Relaxed structures from a DFT study of BHN(C(CH3)(NCH3))(CH3) adsorbed on Rh(111)

They can include metastable forms and reference structures, such as a clean host or a free molecule. Learned potentials proposed many of the starting structures, and made any amorphous part.

A slab (BC4H10N2Rh64), relaxed in rev-vdW-DF2 with the first 32 atoms held:
81
Lattice="10.7803 0 0 -5.3901 9.336 0 0 0 25" pbc="T T F"
Rh 0 1.556 6
Rh 2.695 1.556 6
Rh 5.39 1.556 6
Rh 8.085 1.556 6
Rh -1.347 3.89 6
Rh 1.347 3.89 6
Rh 4.043 3.89 6
Rh 6.738 3.89 6
Rh -2.695 6.224 6
Rh 0 6.224 6
Rh 2.695 6.224 6
Rh 5.39 6.224 6
Rh -4.043 8.558 6
Rh -1.348 8.558 6
Rh 1.348 8.558 6
Rh 4.043 8.558 6
Rh 1.347 0.778 8.2
Rh 4.043 0.778 8.2
Rh 6.738 0.778 8.2
Rh 9.433 0.778 8.2
Rh 0 3.112 8.2
Rh 2.695 3.112 8.2
Rh 5.39 3.112 8.2
Rh 8.085 3.112 8.2
Rh -1.347 5.446 8.2
Rh 1.347 5.446 8.2
Rh 4.043 5.446 8.2
Rh 6.738 5.446 8.2
Rh -2.695 7.78 8.2
Rh 0 7.78 8.2
Rh 2.695 7.78 8.2
Rh 5.39 7.78 8.2
Rh 5.38 0.005 10.367
Rh -1.336 2.327 10.37
Rh 1.341 2.342 10.363
Rh 4.041 2.34 10.351
Rh 6.766 2.324 10.39
Rh -2.688 4.671 10.395
Rh -0.018 4.663 10.393
Rh 2.687 4.676 10.359
Rh 5.401 4.678 10.359
Rh -4.045 7.026 10.393
Rh -1.357 7.008 10.367
Rh 1.336 7.004 10.36
Rh 4.043 7.012 10.363
Rh -2.716 9.334 10.378
Rh 2.701 9.333 10.358
Rh 5.378 9.335 10.351
Rh 2.748 1.593 12.51
Rh 5.368 1.571 12.534
Rh 1.381 3.929 12.529
Rh 4.039 3.908 12.523
Rh 6.69 3.916 12.534
Rh -0.01 6.243 12.533
Rh 2.681 6.237 12.525
Rh 5.37 6.223 12.522
Rh -2.721 6.265 12.545
Rh 1.298 8.548 12.524
Rh -1.36 8.566 12.538
Rh 8.012 1.524 12.572
Rh 0.109 1.558 12.6
Rh -1.366 3.936 12.644
Rh 3.968 8.546 12.607
Rh -4.105 8.565 12.673
B -1.31 2.304 13.92
N 0.402 0.319 14.222
H -1.385 3.577 14.376
C 4.407 9.272 14.518
N 9.01 1.171 14.73
H 2.159 1.168 15.025
C 1.209 0.74 15.379
H 4.904 7.371 15.358
H 3.21 7.833 15.611
C 4.239 8.215 15.589
H 7.29 0.461 15.745
H 7.517 2.227 15.734
C 8.037 1.265 15.821
H 0.667 1.507 15.962
H -3.96 9.209 16.023
H 4.494 8.601 16.594
H 8.539 1.205 16.801

A slab (BC4H10N2Rh64), relaxed in rev-vdW-DF2 with the first 32 atoms held:
81
Lattice="10.7803 0 0 -5.3901 9.336 0 0 0 25" pbc="T T F"
Rh 0 1.556 6
Rh 2.695 1.556 6
Rh 5.39 1.556 6
Rh 8.085 1.556 6
Rh -1.347 3.89 6
Rh 1.347 3.89 6
Rh 4.043 3.89 6
Rh 6.738 3.89 6
Rh -2.695 6.224 6
Rh 0 6.224 6
Rh 2.695 6.224 6
Rh 5.39 6.224 6
Rh -4.043 8.558 6
Rh -1.348 8.558 6
Rh 1.348 8.558 6
Rh 4.043 8.558 6
Rh 1.347 0.778 8.2
Rh 4.043 0.778 8.2
Rh 6.738 0.778 8.2
Rh 9.433 0.778 8.2
Rh 0 3.112 8.2
Rh 2.695 3.112 8.2
Rh 5.39 3.112 8.2
Rh 8.085 3.112 8.2
Rh -1.347 5.446 8.2
Rh 1.347 5.446 8.2
Rh 4.043 5.446 8.2
Rh 6.738 5.446 8.2
Rh -2.695 7.78 8.2
Rh 0 7.78 8.2
Rh 2.695 7.78 8.2
Rh 5.39 7.78 8.2
Rh 2.689 0.013 10.34
Rh 8.082 0.013 10.343
Rh 5.386 0.003 10.367
Rh 10.774 0.005 10.36
Rh 1.344 2.343 10.363
Rh 4.043 2.326 10.376
Rh 6.727 2.325 10.379
Rh 9.425 2.342 10.365
Rh -0.004 4.692 10.399
Rh 2.694 4.666 10.366
Rh 5.385 4.661 10.373
Rh 8.076 4.666 10.365
Rh -4.043 7.001 10.364
Rh -1.334 6.993 10.387
Rh 1.328 6.991 10.382
Rh 4.034 7.003 10.362
Rh -0.01 1.562 12.529
Rh 2.643 1.559 12.527
Rh 8.115 1.557 12.534
Rh -1.368 3.892 12.518
Rh 1.346 3.89 12.526
Rh -2.727 6.216 12.532
Rh 2.708 6.214 12.53
Rh 5.38 6.232 12.529
Rh -1.451 8.529 12.528
Rh 1.433 8.522 12.53
Rh -4.067 8.562 12.529
Rh 4.049 8.563 12.531
Rh 4.014 3.889 12.567
Rh 6.746 3.885 12.562
Rh 5.382 1.515 12.66
Rh -0.007 6.272 12.762
H 5.375 3.118 13.573
B -0.005 9.106 13.854
H 0.511 4.344 14.763
N -0.015 6.375 14.848
N -0.063 8.707 15.255
C 0.018 5.041 15.46
H -1.002 4.655 15.636
H 5.573 1.392 15.671
C -0.125 7.403 15.673
C 5.332 0.476 16.225
H 0.591 5.025 16.399
H 4.344 0.612 16.692
H 6.096 0.325 17.001
C -0.345 7.171 17.149
H -0.989 6.3 17.31
H -0.824 8.035 17.618
H 0.607 6.987 17.672

A slab (BC4H10N2Rh64), relaxed in rev-vdW-DF2 with the first 32 atoms held:
81
Lattice="10.7803 0 0 -5.3901 9.336 0 0 0 25" pbc="T T F"
Rh 0 1.556 6
Rh 2.695 1.556 6
Rh 5.39 1.556 6
Rh 8.085 1.556 6
Rh -1.347 3.89 6
Rh 1.347 3.89 6
Rh 4.043 3.89 6
Rh 6.738 3.89 6
Rh -2.695 6.224 6
Rh 0 6.224 6
Rh 2.695 6.224 6
Rh 5.39 6.224 6
Rh -4.043 8.558 6
Rh -1.348 8.558 6
Rh 1.348 8.558 6
Rh 4.043 8.558 6
Rh 1.347 0.778 8.2
Rh 4.043 0.778 8.2
Rh 6.738 0.778 8.2
Rh 9.433 0.778 8.2
Rh 0 3.112 8.2
Rh 2.695 3.112 8.2
Rh 5.39 3.112 8.2
Rh 8.085 3.112 8.2
Rh -1.347 5.446 8.2
Rh 1.347 5.446 8.2
Rh 4.043 5.446 8.2
Rh 6.738 5.446 8.2
Rh -2.695 7.78 8.2
Rh 0 7.78 8.2
Rh 2.695 7.78 8.2
Rh 5.39 7.78 8.2
Rh 2.682 0.013 10.338
Rh 5.374 0.005 10.353
Rh 10.774 0.005 10.357
Rh -1.343 2.344 10.357
Rh 1.373 2.329 10.408
Rh 4.047 2.329 10.372
Rh 6.736 2.331 10.36
Rh -2.691 4.67 10.36
Rh 0.007 4.692 10.411
Rh 2.691 4.673 10.369
Rh 5.385 4.663 10.36
Rh -4.043 7.002 10.359
Rh -1.35 7.021 10.398
Rh 1.34 7.019 10.383
Rh 4.029 7.003 10.363
Rh 2.679 9.332 10.375
Rh -0.013 1.555 12.533
Rh 8.106 1.572 12.516
Rh -1.354 3.877 12.532
Rh 1.366 3.862 12.546
Rh 4.037 3.912 12.53
Rh 6.729 3.884 12.524
Rh -2.75 6.185 12.529
Rh 2.714 6.218 12.533
Rh 5.378 6.218 12.527
Rh -4.115 8.538 12.512
Rh 4.029 8.56 12.53
Rh 5.42 1.593 12.598
Rh -1.466 8.518 12.62
Rh 1.366 8.627 12.6
Rh 2.72 1.53 12.659
Rh -0.001 6.167 12.66
B -0.068 7.8 13.967
N 3.636 0.47 14.217
H 0.032 6.56 14.423
C 5.016 0.863 14.507
N 0.439 8.966 14.703
H -3.517 8.982 15.035
C 2.824 0.073 15.382
H 4.507 2.751 15.366
C 5.184 1.914 15.585
H 6.208 2.31 15.597
H 7.544 0.371 15.707
H 1.955 7.938 15.706
C 1.421 8.892 15.792
H 2.61 0.952 16.012
H -2.03 8.648 15.978
H 4.944 1.521 16.591
H 0.921 8.949 16.772

A slab (BC4H10N2Rh64), relaxed in rev-vdW-DF2 with the first 32 atoms held:
81
Lattice="10.7803 0 0 -5.3901 9.336 0 0 0 25" pbc="T T F"
Rh 0 1.556 6
Rh 2.695 1.556 6
Rh 5.39 1.556 6
Rh 8.085 1.556 6
Rh -1.347 3.89 6
Rh 1.347 3.89 6
Rh 4.043 3.89 6
Rh 6.738 3.89 6
Rh -2.695 6.224 6
Rh 0 6.224 6
Rh 2.695 6.224 6
Rh 5.39 6.224 6
Rh -4.043 8.558 6
Rh -1.348 8.558 6
Rh 1.348 8.558 6
Rh 4.043 8.558 6
Rh 1.347 0.778 8.2
Rh 4.043 0.778 8.2
Rh 6.738 0.778 8.2
Rh 9.433 0.778 8.2
Rh 0 3.112 8.2
Rh 2.695 3.112 8.2
Rh 5.39 3.112 8.2
Rh 8.085 3.112 8.2
Rh -1.347 5.446 8.2
Rh 1.347 5.446 8.2
Rh 4.043 5.446 8.2
Rh 6.738 5.446 8.2
Rh -2.695 7.78 8.2
Rh 0 7.78 8.2
Rh 2.695 7.78 8.2
Rh 5.39 7.78 8.2
Rh 5.388 4.671 10.344
Rh 0 0.011 10.369
Rh 2.689 0.003 10.361
Rh 5.383 0.005 10.365
Rh 8.081 0.01 10.366
Rh 1.319 2.321 10.402
Rh 4.039 2.335 10.37
Rh 6.768 2.321 10.413
Rh 9.425 2.332 10.362
Rh -0.017 4.665 10.374
Rh 2.685 4.664 10.357
Rh 8.067 4.663 10.35
Rh -4.042 6.999 10.381
Rh -1.371 6.994 10.393
Rh 1.336 7.011 10.356
Rh 4.045 7.007 10.351
Rh 2.679 1.557 12.539
Rh 5.362 1.558 12.543
Rh -1.284 3.911 12.528
Rh 1.374 3.907 12.524
Rh 4.028 3.899 12.537
Rh 2.685 6.228 12.521
Rh 5.344 6.237 12.517
Rh 0.034 6.256 12.523
Rh 4.032 8.514 12.483
Rh -4.041 8.572 12.527
Rh -1.347 8.582 12.536
Rh 1.329 8.569 12.527
Rh 6.642 3.885 12.581
Rh -2.704 6.28 12.631
Rh 0.002 1.577 12.661
Rh 8.07 1.576 12.749
B 8.011 4.635 13.912
H -2.786 5.929 14.345
N 9.495 1.374 14.36
N -1.843 3.709 14.599
C 8.505 2.31 14.665
H 4.976 8.855 14.848
C 9.641 0.228 15.274
H -0.556 5.149 15.424
H 3.301 9.038 15.452
H 7.024 1.063 15.648
H 0.025 3.465 15.556
C -0.861 4.114 15.621
H 6.704 2.809 15.69
C 7.494 2.048 15.758
H 10.037 0.596 16.238
H -1.309 4.044 16.627
H 7.961 2.109 16.758

A slab (BC4H10N2Rh64), relaxed in rev-vdW-DF2 with the first 32 atoms held:
81
Lattice="10.7803 0 0 -5.3901 9.336 0 0 0 25" pbc="T T F"
Rh 0 1.556 6
Rh 2.695 1.556 6
Rh 5.39 1.556 6
Rh 8.085 1.556 6
Rh -1.347 3.89 6
Rh 1.347 3.89 6
Rh 4.043 3.89 6
Rh 6.738 3.89 6
Rh -2.695 6.224 6
Rh 0 6.224 6
Rh 2.695 6.224 6
Rh 5.39 6.224 6
Rh -4.043 8.558 6
Rh -1.348 8.558 6
Rh 1.348 8.558 6
Rh 4.043 8.558 6
Rh 1.347 0.778 8.2
Rh 4.043 0.778 8.2
Rh 6.738 0.778 8.2
Rh 9.433 0.778 8.2
Rh 0 3.112 8.2
Rh 2.695 3.112 8.2
Rh 5.39 3.112 8.2
Rh 8.085 3.112 8.2
Rh -1.347 5.446 8.2
Rh 1.347 5.446 8.2
Rh 4.043 5.446 8.2
Rh 6.738 5.446 8.2
Rh -2.695 7.78 8.2
Rh 0 7.78 8.2
Rh 2.695 7.78 8.2
Rh 5.39 7.78 8.2
Rh -2.698 4.672 10.35
Rh -1.368 6.997 10.35
Rh 0.003 0 10.365
Rh 2.687 0 10.361
Rh -1.344 2.339 10.351
Rh 1.351 2.336 10.372
Rh 4.014 2.323 10.407
Rh 6.721 2.338 10.356
Rh -0.006 4.681 10.379
Rh 2.688 4.669 10.363
Rh 5.382 4.675 10.365
Rh -4.044 7.043 10.412
Rh 1.326 6.992 10.385
Rh 4.038 7.006 10.371
Rh -0.015 9.33 10.375
Rh 2.689 9.335 10.356
Rh -0.062 1.586 12.488
Rh 5.414 1.577 12.529
Rh 8.073 1.562 12.52
Rh -1.364 3.866 12.516
Rh 1.35 3.896 12.529
Rh 4.033 3.886 12.539
Rh 6.729 3.891 12.534
Rh 2.712 6.223 12.535
Rh 5.369 6.217 12.54
Rh -1.3 8.61 12.529
Rh 1.387 8.577 12.519
Rh 4.03 8.555 12.535
Rh 2.708 1.553 12.647
Rh -2.758 6.166 12.58
Rh 0.043 6.201 12.638
Rh -4.044 8.554 12.745
B -1.423 6.968 13.915
H -0.307 6.316 14.35
N 1.88 0.549 14.354
N -1.765 8.236 14.599
C -3.192 8.561 14.661
H 0.683 2.219 14.825
C 0.96 1.25 15.267
H 0.124 8.633 15.429
H 0.045 0.677 15.474
H 4.345 0.642 15.554
H 5.765 7.89 15.629
C -0.926 8.887 15.623
H -3.654 6.752 15.69
C -3.927 7.814 15.75
H 1.49 1.442 16.218
H -1.214 8.537 16.628
H -3.655 8.196 16.752
